Relaxed surfaces of LuScO3 (P63cm)

Miller indices refer to the conventional cell with roughly a = 6.1 Å, c = 12.1 Å. A slab's termination, or an adsorbate's site, needn't be the most stable one. Unless it was free, the lattice is the bulk crystal's, which may come from another functional.

A (11-20) slab (24 Lu, 72 O and 24 Sc atoms), relaxed in r2SCAN:
120
Lattice="10.5349 0 0 0 12.0868 0 0 0 26.7299" pbc="T T F"
O 0 1.426 7.693
O 3.393 5.228 7.807
O 7.142 5.228 7.807
O 3.613 1.273 7.865
O 6.922 1.273 7.865
O 0 5.368 7.947
Sc 3.509 3.264 7.997
Sc 7.026 3.264 7.997
Sc 0 3.394 8.017
O 1.758 8.802 8.719
O 8.777 8.802 8.719
O 5.267 9.88 8.754
Lu 5.267 0.054 8.851
Lu 1.72 0.618 8.895
Lu 8.815 0.618 8.895
Lu 5.267 5.892 8.934
Lu 1.789 6.493 8.872
Lu 8.746 6.493 8.872
O 1.76 3.058 8.976
O 8.775 3.058 8.976
O 5.267 3.55 8.971
Sc 0 9.276 9.557
Sc 3.508 9.33 9.574
Sc 7.027 9.33 9.574
O 0 11.389 9.554
O 3.74 7.253 9.719
O 6.795 7.253 9.719
O 3.267 11.389 9.868
O 7.268 11.389 9.868
O 0 7.228 10.026
O 5.267 1.221 10.683
O 1.933 5.331 10.763
O 8.602 5.331 10.763
O 1.587 1.268 10.951
O 8.948 1.268 10.951
Sc 1.767 3.323 11.007
Sc 5.267 3.257 11.006
Sc 8.768 3.323 11.007
O 5.267 5.289 11.048
O 3.51 9.056 11.722
O 7.025 9.056 11.722
O 0 9.668 11.705
Lu 3.528 6.562 11.845
Lu 7.007 6.562 11.845
Lu 0 12.026 11.834
Lu 3.491 0.419 11.852
Lu 7.044 0.419 11.852
Lu 0 6.057 11.863
O 3.513 2.999 11.963
O 7.021 2.999 11.963
O 0 3.676 11.956
O 5.267 11.372 12.639
Sc 1.751 9.315 12.698
Sc 5.267 9.349 12.702
Sc 8.784 9.315 12.698
O 1.626 7.268 12.77
O 8.909 7.268 12.77
O 1.886 11.342 12.938
O 8.649 11.342 12.938
O 5.267 7.311 13.038
O 0 1.268 13.692
O 3.382 5.299 13.792
O 7.153 5.299 13.792
O 3.642 1.224 13.96
O 6.893 1.224 13.96
Sc 0 3.305 14.028
Sc 3.516 3.272 14.032
Sc 7.018 3.272 14.032
O 0 5.329 14.091
O 1.754 9.043 14.767
O 8.781 9.043 14.767
O 5.267 9.719 14.773
Lu 5.267 0.014 14.867
Lu 1.74 0.518 14.885
Lu 8.795 0.518 14.885
Lu 5.267 5.982 14.896
Lu 1.776 6.463 14.878
Lu 8.759 6.463 14.878
O 1.757 3.013 15.007
O 8.778 3.013 15.007
O 5.267 3.624 15.025
Sc 0 9.3 15.724
Sc 3.501 9.366 15.723
Sc 7.034 9.366 15.723
O 0 11.332 15.682
O 3.681 7.311 15.779
O 6.854 7.311 15.779
O 0 7.264 16.047
O 3.335 11.374 15.967
O 7.2 11.374 15.967
O 5.267 1.184 16.704
O 2.001 5.346 16.862
O 8.534 5.346 16.862
O 1.528 1.21 17.011
O 9.007 1.21 17.011
Sc 5.267 3.232 17.173
Sc 1.76 3.286 17.156
Sc 8.775 3.286 17.156
O 5.267 5.345 17.176
Lu 3.548 6.662 17.835
Lu 6.987 6.662 17.835
O 3.508 9.102 17.753
O 7.027 9.102 17.753
O 0 9.594 17.759
Lu 0 11.936 17.796
Lu 3.479 0.449 17.858
Lu 7.056 0.449 17.858
Lu 0 6.097 17.879
O 3.509 2.759 18.011
O 7.025 2.759 18.011
O 0 3.836 17.976
Sc 1.759 9.308 18.733
Sc 8.776 9.308 18.733
Sc 5.267 9.438 18.713
O 5.267 11.411 18.783
O 1.654 7.317 18.865
O 8.881 7.317 18.865
O 1.874 11.271 18.923
O 8.66 11.271 18.923
O 5.267 7.47 19.037

A (10-10) slab (12 Lu, 36 O and 12 Sc atoms), relaxed in r2SCAN:
60
Lattice="6.0823 0 0 0 12.0868 0 0 0 24.3236" pbc="T T F"
O 1.675 5.273 7.636
O 4.407 11.316 7.636
O 2.063 1.263 7.836
Sc 1.806 3.27 7.793
O 4.019 7.307 7.836
Sc 4.276 9.313 7.793
O 5.975 2.859 7.877
O 0.107 8.902 7.877
Lu 6.043 0.57 8.037
Lu 0.039 6.613 8.037
Lu 3.046 0.004 9.385
Lu 3.036 6.047 9.385
Sc 4.988 3.297 9.53
O 2.956 3.649 9.465
O 5.218 5.342 9.527
Sc 1.095 9.341 9.53
O 3.127 9.693 9.465
O 0.864 11.386 9.527
O 4.856 1.238 9.648
O 1.226 7.282 9.648
O 2.104 1.246 11.091
O 3.978 7.29 11.091
O 6.044 3.038 11.301
Sc 1.982 3.3 11.262
O 0.038 9.081 11.301
Sc 4.1 9.343 11.262
Lu 0.002 0.458 11.384
O 1.933 5.314 11.425
Lu 6.08 6.502 11.384
O 4.15 11.357 11.425
Lu 3.043 0.458 12.939
O 4.974 5.314 12.898
Lu 3.039 6.502 12.939
O 1.109 11.357 12.898
O 3.003 3.038 13.023
O 3.079 9.081 13.023
Sc 5.023 3.3 13.061
Sc 1.059 9.343 13.061
O 5.145 1.246 13.233
O 0.937 7.29 13.233
O 1.815 1.238 14.676
O 4.267 7.282 14.676
Sc 1.946 3.297 14.794
O 2.177 5.342 14.796
Sc 4.136 9.341 14.794
O 3.905 11.386 14.796
Lu 0.005 0.004 14.938
O 5.997 3.649 14.859
Lu 6.077 6.047 14.938
O 0.086 9.693 14.859
Lu 3.002 0.57 16.286
Lu 3.08 6.613 16.286
O 2.934 2.859 16.446
O 3.148 8.902 16.446
O 5.105 1.263 16.487
Sc 4.847 3.27 16.531
O 0.978 7.307 16.487
Sc 1.235 9.313 16.531
O 4.716 5.273 16.687
O 1.366 11.316 16.687

A (21-30) slab (36 Lu, 108 O and 36 Sc atoms), relaxed in r2SCAN with the first 76 atoms held:
180
Lattice="12.0868 0 0 0 16.0923 0 0 0 28.073" pbc="T T F"
Sc 9.332 4.214 11.66
Sc 3.288 9.578 11.659
O 1.243 9.739 11.715
Lu 0.465 14.943 11.659
O 3.016 14.943 11.659
Lu 6.508 14.943 11.659
O 9.06 14.943 11.659
O 11.358 4.082 11.774
O 11.358 0.733 12.15
O 1.243 6.098 12.157
Sc 9.332 0.766 12.322
Sc 3.288 6.131 12.324
O 3.632 11.494 12.323
Lu 6.033 11.494 12.323
O 9.675 11.494 12.323
Lu 12.076 11.494 12.323
O 7.286 0.798 12.489
O 5.314 6.164 12.496
O 5.314 2.815 12.872
O 7.286 13.25 12.931
Sc 3.288 2.683 12.986
Lu 0.465 8.046 12.987
O 3.016 8.046 12.987
Lu 6.508 8.046 12.987
O 9.06 8.046 12.987
Sc 9.332 13.411 12.987
O 11.358 13.576 13.044
O 1.243 2.554 13.098
O 7.286 10.09 13.539
O 5.314 15.16 13.593
Sc 3.288 15.325 13.65
Lu 0.465 4.598 13.65
O 3.016 4.598 13.65
Lu 6.508 4.598 13.65
O 9.06 4.598 13.65
Sc 9.332 9.961 13.651
O 1.243 15.486 13.706
O 11.358 9.829 13.765
O 11.358 6.48 14.141
O 1.243 11.846 14.147
O 3.632 1.149 14.314
Lu 6.033 1.149 14.314
O 9.675 1.149 14.314
Lu 12.076 1.149 14.314
Sc 9.332 6.513 14.313
Sc 3.288 11.878 14.315
O 7.286 6.546 14.48
O 5.314 11.911 14.487
O 7.286 2.905 14.922
O 5.314 8.562 14.862
Sc 9.332 3.066 14.978
O 11.358 3.231 15.035
Sc 3.288 8.43 14.977
Lu 0.465 13.793 14.978
O 3.016 13.793 14.978
Lu 6.508 13.793 14.978
O 9.06 13.793 14.978
O 1.243 8.301 15.088
O 7.286 15.837 15.53
O 5.314 4.815 15.584
Sc 3.288 4.98 15.641
Lu 0.465 10.345 15.641
O 3.016 10.345 15.641
Lu 6.508 10.345 15.641
O 9.06 10.345 15.641
Sc 9.332 15.708 15.642
O 1.243 5.141 15.697
O 11.358 15.576 15.756
O 1.243 1.501 16.138
O 11.358 12.228 16.132
Sc 3.288 1.533 16.306
O 3.632 6.897 16.305
Lu 6.033 6.897 16.305
O 9.675 6.897 16.305
Lu 12.076 6.897 16.305
Sc 9.332 12.261 16.304
O 5.253 14.026 7.683
O 1.222 14.358 7.722
Sc 3.283 14.331 7.778
O 1.384 10.722 8.192
O 3.679 0.029 8.436
Sc 3.373 10.807 8.442
O 9.731 15.912 8.404
O 5.35 10.74 8.465
Lu 11.955 15.914 8.563
Lu 5.951 16.023 8.578
O 7.277 1.601 8.83
Sc 9.303 1.654 8.995
O 5.245 7.405 8.956
O 8.789 12.574 8.988
O 11.286 1.886 9.065
O 1.258 7.221 9.059
Sc 3.259 7.323 9.086
Lu 0.632 12.603 9.07
Lu 6.477 12.619 9.052
O 3.036 12.709 9.057
Sc 9.271 14.396 9.61
O 7.221 14.691 9.585
O 5.207 3.758 9.713
O 1.261 4.086 9.704
Lu 0.574 9.244 9.719
O 3.037 9.238 9.7
Lu 6.504 9.153 9.738
O 8.825 9.174 9.658
Sc 3.225 3.86 9.754
O 11.365 14.292 9.818
O 11.382 11.079 10.086
O 1.21 0.311 10.156
Sc 9.271 11.038 10.196
Sc 3.254 0.421 10.338
O 9.801 5.747 10.426
Lu 0.01 5.794 10.39
O 3.567 5.799 10.37
Lu 5.916 5.766 10.423
O 7.204 11.119 10.539
O 5.298 0.423 10.553
O 9.01 2.26 10.939
Lu 0.398 2.365 10.893
Lu 6.539 2.359 10.897
Sc 9.319 7.639 10.885
O 5.328 13.154 10.867
O 2.961 2.323 10.988
O 7.245 7.43 10.96
O 11.392 7.914 11
Sc 3.32 13.058 11.048
O 1.275 12.873 11.107
O 7.272 4.366 11.513
O 5.309 9.384 11.591
O 5.338 1.528 16.514
O 7.28 12.289 16.481
O 7.33 8.647 16.912
Sc 9.369 8.795 16.913
O 5.376 14.356 16.87
O 9.125 3.422 16.97
O 3.077 3.482 17.01
O 11.382 9.011 17.044
Lu 0.478 3.383 17.056
Lu 6.425 3.385 17.067
O 1.22 13.977 17.094
Sc 3.309 14.205 17.079
O 7.302 5.488 17.448
O 2.866 0.006 17.557
Sc 9.363 5.324 17.627
O 5.37 10.495 17.633
Lu 0.478 16.04 17.56
O 9.046 16.036 17.597
Lu 6.631 16.078 17.571
O 1.214 10.972 17.672
O 11.397 5.262 17.77
Sc 3.301 10.79 17.752
O 1.228 7.315 18.036
O 11.335 1.763 18.084
Sc 9.374 1.888 18.209
Lu 11.981 12.64 18.202
Lu 6.08 12.64 18.257
O 9.63 12.607 18.262
O 3.817 12.652 18.281
O 7.388 1.881 18.423
Sc 3.3 7.437 18.368
O 5.392 7.374 18.477
O 9.118 9.14 18.906
Lu 6.693 9.201 18.902
Lu 0.472 9.272 18.893
Sc 9.305 14.522 18.882
O 11.289 14.673 18.946
Sc 3.286 4.073 18.968
O 5.323 4.184 18.956
O 2.799 9.259 18.974
O 7.305 14.415 18.964
O 1.309 3.808 19.088
Lu 0.605 5.857 19.399
Lu 6.616 5.877 19.402
O 8.953 5.721 19.525
Sc 9.347 11.034 19.532
O 2.876 5.906 19.558
O 7.357 11.215 19.56
O 11.33 10.989 19.68
O 11.421 7.545 20.147
Sc 9.386 7.502 20.183
O 7.395 7.721 20.428
